Relaxed surfaces of Cd2Ta2O7 (Fd-3m)

Miller indices refer to the conventional cell with roughly a = 10.4 Å. A slab's termination, or an adsorbate's site, needn't be the most stable one. Unless it was free, the lattice is the bulk crystal's, which may come from another functional.

A (211) slab (20 Cd, 70 O and 20 Ta atoms), relaxed in r2SCAN+rVV10:
110
Lattice="7.3291 0 0 0 17.9525 0 0 0 25.4786" pbc="T T F"
O 5.327 14.404 7.179
O 2.577 7.16 7.288
Ta 3.514 8.663 7.475
O 7.294 6.408 7.62
O 3.49 2.297 7.662
Cd 3.415 0.214 7.852
O 1.031 3.884 8.042
O 5.084 8.113 8.02
Ta 1.405 5.745 8.491
O 2.059 16.864 8.715
O 5.348 17.021 8.708
Cd 5.516 5.929 8.849
O 1.857 12.658 8.766
Cd 1.942 14.766 8.785
Ta 5.49 15.127 8.764
O 3.37 5.011 8.919
O 2.946 9.539 8.954
O 5.651 3.531 9.053
Ta 3.689 3.127 9.287
O 0.145 9.498 9.519
Ta 0.143 3.155 9.634
O 7.032 1.208 9.699
Cd 0.11 11.85 9.743
O 7.019 14.438 9.68
Cd 3.587 12.019 9.818
O 4.103 14.437 9.816
O 4.157 1.192 9.918
O 1.903 7.179 9.867
O 0.442 5.141 10.043
O 1.995 2.638 10.197
Ta 5.617 0.164 10.47
Ta 1.587 8.921 10.506
Cd 1.892 0.02 10.593
Cd 5.506 8.988 10.629
O 5.45 11.246 10.609
O 5.413 6.819 10.863
O 6.945 16.752 11.123
O 1.912 10.81 11.151
O 1.916 15.287 11.185
O 4.254 16.799 11.341
O 4.2 3.544 11.388
O 7.017 3.294 11.508
Cd 3.625 5.934 11.712
Ta 0.064 14.94 11.658
O 3.272 8.591 11.8
O 0.458 13.027 11.886
Ta 3.725 15.056 11.875
Cd 7.243 5.982 11.979
O 0.477 8.402 12.012
O 3.329 13.071 11.956
O 5.641 1.06 12.184
O 5.581 14.504 12.277
O 1.882 0.702 12.647
Cd 1.851 2.992 12.739
Ta 5.456 2.992 12.739
Ta 1.929 11.968 12.739
Cd 5.508 11.968 12.739
O 1.882 5.282 12.832
O 5.581 9.433 13.202
O 5.641 4.924 13.294
Cd 7.243 0.002 13.5
O 3.329 10.866 13.522
O 0.477 15.535 13.467
Ta 3.725 8.881 13.604
O 0.458 10.91 13.592
O 3.272 15.346 13.679
Cd 3.625 0.05 13.767
Ta 0.064 8.997 13.821
O 7.017 2.69 13.971
O 4.2 2.44 14.091
O 4.254 7.137 14.138
O 1.916 8.65 14.294
O 1.912 13.127 14.328
O 6.945 7.185 14.356
O 5.413 17.117 14.616
Cd 5.506 14.949 14.85
Cd 1.892 5.964 14.886
O 5.45 12.691 14.869
Ta 5.617 5.82 15.008
Ta 1.587 15.016 14.973
O 1.995 3.347 15.282
O 0.442 0.843 15.436
O 4.157 4.792 15.561
O 1.903 16.758 15.612
O 4.103 9.5 15.662
Cd 3.587 11.918 15.661
Cd 0.11 12.086 15.736
Ta 0.143 2.83 15.845
O 7.032 4.776 15.779
O 7.019 9.499 15.799
O 0.145 14.439 15.96
Ta 3.689 2.857 16.191
O 5.651 2.453 16.426
O 2.946 14.398 16.524
Cd 5.516 0.056 16.629
O 3.37 0.973 16.559
Ta 5.49 8.81 16.715
Cd 1.942 9.171 16.693
O 1.857 11.278 16.712
O 5.348 6.916 16.77
O 2.059 7.073 16.764
Ta 1.405 0.239 16.988
O 1.031 2.1 17.436
O 5.084 15.824 17.459
Cd 3.415 5.77 17.627
O 3.49 3.687 17.817
O 7.294 17.529 17.858
Ta 3.514 15.274 18.004
O 2.577 16.777 18.191
O 5.327 9.532 18.3

A (331) slab (20 Cd, 70 O and 20 Ta atoms), relaxed in r2SCAN+rVV10 with the first 44 atoms held:
110
Lattice="7.3291 0 0 3.6645 15.9734 0 0 0 26.6553" pbc="T T F"
O 1.832 1.533 11.151
Ta 3.665 0.841 11.314
Ta 7.329 0.841 11.314
Cd 5.497 8.827 11.314
Ta 9.161 8.827 11.314
O 5.497 0.149 11.477
O 3.251 7.661 12.014
O 7.742 7.661 12.014
O 5.497 13.6 12.072
O 9.161 13.031 12.206
O 4.078 2.427 12.398
O 6.916 2.427 12.398
Cd 1.832 3.783 12.503
Ta 5.497 3.783 12.503
Cd 3.665 11.77 12.503
Cd 7.329 11.77 12.503
O 4.078 5.139 12.608
O 6.916 5.139 12.608
O 5.497 10.509 12.8
O 9.161 9.94 12.934
O 4.078 15.879 12.992
O 6.916 15.879 12.992
O 5.497 7.418 13.529
Ta 3.665 6.726 13.692
Ta 7.329 6.726 13.692
Ta 5.497 14.712 13.692
Cd 9.161 14.712 13.692
O 1.832 6.033 13.855
O 5.497 3.511 14.45
O 4.078 13.546 14.391
O 6.916 13.546 14.391
O 1.832 2.942 14.584
O 3.251 8.312 14.776
O 7.742 8.312 14.776
Cd 3.665 1.681 14.881
Cd 7.329 1.681 14.881
Cd 5.497 9.668 14.881
Ta 9.161 9.668 14.881
O 3.251 11.024 14.986
O 7.742 11.024 14.986
O 5.497 0.42 15.178
O 5.497 15.825 15.312
O 4.078 5.79 15.37
O 6.916 5.79 15.37
O 3.358 6.945 7.411
O 7.636 6.945 7.411
Cd 5.497 7.026 7.67
O 3.111 9.546 7.744
O 7.883 9.546 7.744
O 1.832 1.142 7.76
Ta 1.832 7.953 7.803
Cd 3.757 15.942 8.021
Cd 7.236 15.942 8.021
O 5.497 14.134 8.172
O 9.161 15.073 8.243
O 4.009 4.067 8.311
O 6.985 4.067 8.311
O 5.497 10.813 8.495
O 9.161 11.741 8.678
Cd 1.832 2.995 8.846
Ta 3.596 10.917 8.932
Ta 7.397 10.917 8.932
Ta 5.497 3.187 9.015
O 4.185 1.754 9.665
O 6.808 1.754 9.665
O 1.832 7.711 9.678
O 5.497 7.079 9.93
Cd 3.649 5.773 10.01
Cd 7.345 5.773 10.01
O 4.013 12.483 10.046
O 6.981 12.483 10.046
Ta 5.497 13.834 9.972
Cd 9.161 13.973 10.131
O 4.106 15.195 10.325
O 6.888 15.195 10.325
O 1.832 4.654 10.471
O 3.329 9.908 10.517
O 7.664 9.908 10.517
O 5.497 4.192 10.597
Cd 1.832 4.707 15.941
O 9.161 13.373 15.879
Ta 3.661 12.569 16.113
Ta 7.333 12.569 16.113
Ta 5.497 4.767 16.182
O 5.497 11.97 16.311
O 5.497 8.66 16.837
O 9.161 9.312 16.825
O 4.011 3.502 17.024
O 6.982 3.502 17.024
Cd 9.161 15.306 16.961
O 3.659 0.887 17.13
O 7.335 0.887 17.13
O 1.832 6.387 17.248
Cd 3.676 7.447 17.187
Cd 7.318 7.447 17.187
O 4.098 14.281 17.24
O 6.896 14.281 17.24
Ta 5.497 15.528 17.21
O 5.497 5.835 17.663
O 3.094 11.743 17.71
O 7.9 11.743 17.71
Ta 3.583 2.278 18.315
Ta 7.411 2.278 18.315
Ta 9.161 10.309 18.395
Cd 5.497 9.92 18.631
O 1.832 3.164 18.677
O 1.832 0.757 18.774
O 5.497 2.183 18.998
O 3.393 9.592 19.178
O 7.601 9.592 19.178

A (331) slab (32 Cd, 112 O and 32 Ta atoms), relaxed in r2SCAN+rVV10 with the first 66 atoms held:
176
Lattice="7.3291 0 0 3.6645 15.9734 0 0 0 33.7889" pbc="T T F"
O 5.497 7.418 13.529
Ta 3.665 6.726 13.692
Ta 7.329 6.726 13.692
Ta 5.497 14.712 13.692
Cd 9.161 14.712 13.692
O 1.832 6.033 13.855
O 5.497 3.511 14.45
O 4.078 13.546 14.391
O 6.916 13.546 14.391
O 1.832 2.942 14.584
O 3.251 8.312 14.776
O 7.742 8.312 14.776
Cd 3.665 1.681 14.881
Cd 7.329 1.681 14.881
Cd 5.497 9.668 14.881
Ta 9.161 9.668 14.881
O 3.251 11.024 14.986
O 7.742 11.024 14.986
O 5.497 0.42 15.178
O 5.497 15.825 15.312
O 4.078 5.79 15.37
O 6.916 5.79 15.37
O 9.161 13.303 15.907
Cd 1.832 4.624 16.07
Ta 5.497 4.624 16.07
Ta 3.665 12.611 16.07
Ta 7.329 12.611 16.07
O 5.497 11.918 16.233
O 4.078 3.458 16.769
O 6.916 3.458 16.769
O 9.161 9.396 16.827
O 5.497 8.827 16.961
O 4.078 14.197 17.154
O 6.916 14.197 17.154
Cd 3.665 7.566 17.259
Cd 7.329 7.566 17.259
Ta 5.497 15.553 17.259
Cd 9.161 15.553 17.259
O 0.413 0.936 17.364
O 3.251 0.936 17.364
O 1.832 6.305 17.556
O 5.497 5.736 17.69
O 3.251 11.675 17.748
O 7.742 11.675 17.748
O 1.832 3.214 18.285
Ta 3.665 2.522 18.448
Ta 7.329 2.522 18.448
Cd 5.497 10.509 18.448
Ta 9.161 10.509 18.448
O 5.497 1.83 18.611
O 3.251 9.343 19.147
O 7.742 9.343 19.147
O 5.497 15.281 19.205
O 9.161 14.712 19.339
O 4.078 4.109 19.532
O 6.916 4.109 19.532
Cd 1.832 5.465 19.637
Ta 5.497 5.465 19.637
Cd 3.665 13.451 19.637
Cd 7.329 13.451 19.637
O 4.078 6.82 19.742
O 6.916 6.82 19.742
O 5.497 12.19 19.934
O 0.413 1.587 20.126
O 3.251 1.587 20.126
O 9.161 11.621 20.068
O 7.829 6.917 7.196
O 3.537 6.927 7.631
O 3.112 9.563 7.622
Cd 5.732 7.002 7.713
O 1.83 1.141 7.782
Ta 1.932 7.918 7.815
O 7.885 9.46 7.823
Cd 3.757 15.93 8.017
Cd 7.239 15.942 8.021
O 4.013 3.944 8.233
O 5.499 14.166 8.173
O 9.16 15.074 8.276
O 6.98 4.127 8.366
O 5.498 10.807 8.487
O 9.144 11.709 8.676
Cd 1.847 3.029 8.807
Ta 3.589 10.87 8.887
Ta 7.395 10.859 8.946
Ta 5.505 3.206 9.038
O 4.217 1.719 9.693
O 6.806 1.737 9.652
O 9.085 7.656 9.669
Cd 3.667 5.803 9.914
O 5.58 7.034 9.951
O 3.996 12.489 9.994
O 6.976 12.5 10.04
Ta 5.49 13.793 9.95
Cd 9.157 13.9 10.119
Cd 7.385 5.746 10.187
O 3.333 9.851 10.424
O 4.112 15.187 10.355
O 6.878 15.179 10.358
O 1.896 4.624 10.454
O 7.654 9.91 10.534
O 5.413 4.193 10.618
O 1.838 1.54 11.206
Ta 3.675 0.815 11.285
Ta 7.327 0.833 11.278
Ta 9.171 8.795 11.348
Cd 5.515 8.703 11.409
O 5.507 0.162 11.632
O 3.245 7.682 11.996
O 7.773 7.695 12.026
O 5.478 13.539 12.114
O 9.161 13.022 12.216
O 4.06 2.454 12.433
O 6.937 2.486 12.39
Cd 7.233 11.924 12.447
Cd 1.87 3.674 12.461
Ta 5.484 3.739 12.541
Cd 3.75 11.924 12.462
O 6.889 5.182 12.623
O 4.101 5.161 12.687
O 5.487 10.472 12.781
O 9.187 9.926 12.89
O 4.093 15.922 13.051
O 6.921 15.894 13.06
Cd 5.503 0.416 20.692
O 5.485 9.1 20.673
Ta 3.656 8.406 20.773
Ta 7.313 8.403 20.821
Ta 1.828 0.351 20.856
O 1.821 7.74 20.985
O 5.384 5.211 21.613
O 1.825 4.682 21.696
O 4.173 15.204 21.657
O 6.955 15.34 21.674
Cd 3.716 3.4 21.757
Cd 7.37 3.399 21.766
O 3.243 10.014 21.852
O 7.735 10.035 21.866
O 5.607 2.162 21.97
Cd 5.464 11.299 21.967
Ta 9.183 11.355 21.97
O 7.836 12.8 22.144
O 3.303 12.695 22.238
O 6.831 7.383 22.442
O 1.757 1.654 22.542
O 4.025 7.478 22.497
Cd 1.799 6.395 23.072
O 9.292 15.061 23.145
Ta 5.361 6.42 23.327
Ta 3.74 14.202 23.432
Ta 7.435 14.247 23.355
O 5.612 13.626 23.538
Cd 5.552 1.173 23.86
O 6.786 4.969 23.883
O 5.425 10.296 23.928
O 9.129 10.971 23.936
O 3.713 2.762 23.957
O 3.795 5.347 24.232
O 3.42 0.051 24.34
Cd 3.593 9.133 24.307
Cd 7.246 9.087 24.315
Ta 1.978 1.228 24.38
O 9.101 8.055 24.387
O 4.326 15.87 24.457
O 7.333 2.407 24.754
O 5.609 7.442 24.825
O 7.998 13.437 24.948
O 3.208 13.284 24.965
Ta 3.459 3.891 25.397
Ta 7.091 4.075 25.421
Ta 9.113 11.874 25.547
Cd 5.383 11.552 25.718
O 1.538 4.613 25.814
O 2.463 2.251 25.969
O 5.26 3.951 26.184
O 7.508 11.169 26.235
O 3.304 11.068 26.316
